Relaxed structures: Fm-3m Pt(100) on Fm-3m LiI(100)

9 cells of Pt(100) on 4 of LiI(100), with [01-1] along [011]; the film is strained by +1.1% and +1.1% in the plane and −1.8% along its normal. The learned potential PET-MAD placed the film on the substrate, for up to three pairs of terminations. DFT then relaxed up to 6 Å on each side of the interface, with the rest of the substrate held and the rest of the film rigid, and the same atoms of each slab alone.

The interface (I28Li28Pt54), relaxed in r2SCAN+rVV10:
110
Lattice="8.443 0 0 0 8.443 0 0 0 43.2" pbc="T T F"
I 2.116 2.107 6.596
I 6.337 2.107 6.596
I 2.116 6.328 6.596
I 6.337 6.328 6.596
Li 0.005 0.001 6.861
Li 4.227 0.001 6.861
Li 0.005 4.223 6.861
Li 4.227 4.223 6.861
Li 2.124 2.118 9.524
Li 6.346 2.118 9.524
Li 2.124 6.339 9.524
Li 6.346 6.339 9.524
I 0.003 4.219 9.655
I 4.225 4.219 9.655
I 0.003 8.441 9.655
I 4.225 8.441 9.655
Li 0 0 12.574
Li 4.221 0 12.574
I 2.111 2.111 12.574
I 6.332 2.111 12.574
Li 0 4.221 12.574
Li 4.221 4.221 12.574
I 2.111 6.332 12.574
I 6.332 6.332 12.574
I 0 0 15.559
I 4.221 0 15.559
Li 2.111 2.111 15.559
Li 6.332 2.111 15.559
I 0 4.221 15.559
I 4.221 4.221 15.559
Li 2.111 6.332 15.559
Li 6.332 6.332 15.559
Li 0 0 18.544
Li 4.221 0 18.544
I 2.111 2.111 18.544
I 6.332 2.111 18.544
Li 0 4.221 18.544
Li 4.221 4.221 18.544
I 2.111 6.332 18.544
I 6.332 6.332 18.544
Li 6.339 2.017 21.234
Li 2.11 6.309 21.336
Li 2.113 2.115 21.386
Li 6.333 6.307 21.387
I 0.057 4.273 21.537
I 4.162 4.276 21.536
I 0.059 8.38 21.537
I 4.161 8.377 21.535
I 6.326 2.112 23.898
I 2.105 2.1 24.717
I 6.327 6.325 24.717
Li 4.629 0.403 25.101
Li 8.022 0.408 25.106
Li 4.616 3.816 25.089
Li 8.034 3.808 25.096
I 2.104 6.324 25.311
Pt 0.617 2.103 27.035
Pt 3.592 2.103 27.031
Pt 6.325 4.835 27.033
Pt 6.325 7.81 27.034
Pt 6.326 2.102 27.065
Pt 0.645 4.865 27.18
Pt 3.562 4.865 27.178
Pt 0.645 7.782 27.179
Pt 3.562 7.782 27.178
Pt 4.916 0.693 29.028
Pt 7.734 0.693 29.029
Pt 4.916 3.511 29.029
Pt 7.734 3.511 29.03
Pt 2.104 0.727 29.065
Pt 2.104 3.477 29.065
Pt 2.104 6.324 29.087
Pt 4.949 6.323 29.065
Pt 7.7 6.323 29.065
Pt 6.324 2.102 30.918
Pt 0.683 2.102 30.969
Pt 3.523 2.102 30.969
Pt 0.695 4.915 30.979
Pt 3.512 4.915 30.979
Pt 6.324 4.903 30.969
Pt 0.695 7.732 30.979
Pt 3.512 7.732 30.979
Pt 6.324 7.743 30.969
Pt 2.103 0.694 32.861
Pt 4.918 0.694 32.861
Pt 7.732 0.694 32.861
Pt 2.103 3.509 32.861
Pt 4.918 3.509 32.861
Pt 7.732 3.509 32.861
Pt 2.103 6.323 32.861
Pt 4.918 6.323 32.861
Pt 7.732 6.323 32.861
Pt 0.698 2.101 34.786
Pt 3.512 2.101 34.786
Pt 6.326 2.101 34.786
Pt 0.698 4.915 34.786
Pt 3.512 4.915 34.786
Pt 6.326 4.915 34.786
Pt 0.698 7.73 34.786
Pt 3.512 7.73 34.786
Pt 6.326 7.73 34.786
Pt 2.106 0.696 36.663
Pt 4.92 0.696 36.663
Pt 7.735 0.696 36.663
Pt 2.106 3.51 36.663
Pt 4.92 3.51 36.663
Pt 7.735 3.51 36.663
Pt 2.106 6.325 36.663
Pt 4.92 6.325 36.663
Pt 7.735 6.325 36.663

The strained slab of Fm-3m Pt(100) alone (Pt54), relaxed in r2SCAN+rVV10:
54
Lattice="8.443 0 0 0 8.443 0 0 0 23.04" pbc="T T F"
Pt 0.696 2.1 6.774
Pt 3.511 2.1 6.774
Pt 6.325 2.1 6.774
Pt 0.696 4.914 6.774
Pt 3.511 4.915 6.774
Pt 6.325 4.914 6.774
Pt 0.696 7.729 6.774
Pt 3.511 7.729 6.774
Pt 6.325 7.729 6.774
Pt 2.103 0.693 8.663
Pt 4.918 0.693 8.664
Pt 7.732 0.693 8.664
Pt 2.103 3.507 8.664
Pt 4.918 3.507 8.664
Pt 7.732 3.507 8.664
Pt 2.103 6.322 8.663
Pt 4.918 6.322 8.664
Pt 7.732 6.322 8.664
Pt 0.696 2.099 10.576
Pt 3.51 2.099 10.576
Pt 6.324 2.099 10.576
Pt 0.696 4.914 10.576
Pt 3.51 4.914 10.576
Pt 6.324 4.914 10.576
Pt 0.696 7.728 10.576
Pt 3.51 7.728 10.576
Pt 6.324 7.728 10.576
Pt 2.103 0.692 12.48
Pt 4.917 0.692 12.48
Pt 7.731 0.692 12.48
Pt 2.103 3.506 12.48
Pt 4.917 3.506 12.48
Pt 7.731 3.506 12.48
Pt 2.103 6.321 12.48
Pt 4.917 6.321 12.48
Pt 7.731 6.321 12.48
Pt 0.697 2.099 14.405
Pt 3.511 2.099 14.405
Pt 6.325 2.099 14.405
Pt 0.697 4.913 14.405
Pt 3.511 4.913 14.405
Pt 6.325 4.913 14.405
Pt 0.697 7.727 14.405
Pt 3.511 7.727 14.405
Pt 6.325 7.727 14.405
Pt 2.105 0.694 16.282
Pt 4.92 0.694 16.282
Pt 7.734 0.694 16.282
Pt 2.105 3.508 16.282
Pt 4.92 3.508 16.282
Pt 7.734 3.508 16.282
Pt 2.105 6.322 16.282
Pt 4.92 6.322 16.282
Pt 7.734 6.322 16.282
